Relaxed structures: CsRbCl2

Biaxial strain was applied to CsRbCl2 in the (0001) plane. Positive strain is tensile. The atoms and the rest of the lattice relaxed, so that the only stress is the imposed one.

CsRbCl2 (P-3m1), +1% biaxial strain in the (0001) plane, relaxed in PBEsol (VASP):
{"group": "P-3m1", "cell": {"a": 4.67, "c": 8.123}, "sites": [["Cl", "2d", "1/3", "2/3", 0.7368], ["Cs", "1a", 0, 0, 0], ["Rb", "1b", 0, 0, 0.5]]}

CsRbCl2 (P-3m1), +2% biaxial strain in the (0001) plane, relaxed in PBEsol (VASP):
{"group": "P-3m1", "cell": {"a": 4.716, "c": 8.069}, "sites": [["Cl", "2d", "1/3", "2/3", 0.7369], ["Cs", "1a", 0, 0, 0], ["Rb", "1b", 0, 0, 0.5]]}

CsRbCl2 (P-3m1), +3% biaxial strain in the (0001) plane, relaxed in PBEsol (VASP):
{"group": "P-3m1", "cell": {"a": 4.762, "c": 8.018}, "sites": [["Cl", "2d", "1/3", "2/3", 0.737], ["Cs", "1a", 0, 0, 0], ["Rb", "1b", 0, 0, 0.5]]}

CsRbCl2 (P-3m1), +3% biaxial strain in the (0001) plane, other dimensions held, relaxed in PBEsol (VASP):
{"group": "P-3m1", "cell": {"a": 4.762, "c": 8.18}, "sites": [["Cl", "2d", "1/3", "2/3", 0.7376], ["Cs", "1a", 0, 0, 0], ["Rb", "1b", 0, 0, 0.5]]}
